Relaxed surfaces of BaHfN2 (P4/nmm)

Miller indices refer to the conventional cell with roughly a = 4.1 Å, c = 8.4 Å. A slab's termination, or an adsorbate's site, needn't be the most stable one. Unless it was free, the lattice is the bulk crystal's, which may come from another functional.

A (001) slab (4 Ba, 4 Hf and 8 N atoms), relaxed in r2SCAN:
16
Lattice="4.1326 0 0 0 4.1326 0 0 0 30.0397" pbc="T T F"
Ba 1.033 1.033 7.847
N 3.099 3.099 8.141
Hf 3.099 3.099 10.105
N 3.099 1.033 10.826
N 1.033 3.099 10.826
Hf 1.033 1.033 11.543
N 1.033 1.033 13.519
Ba 3.099 3.099 13.746
Ba 1.033 1.033 16.293
N 3.099 3.099 16.521
Hf 3.099 3.099 18.497
N 3.099 1.033 19.214
N 1.033 3.099 19.214
Hf 1.033 1.033 19.935
N 1.033 1.033 21.899
Ba 3.099 3.099 22.192
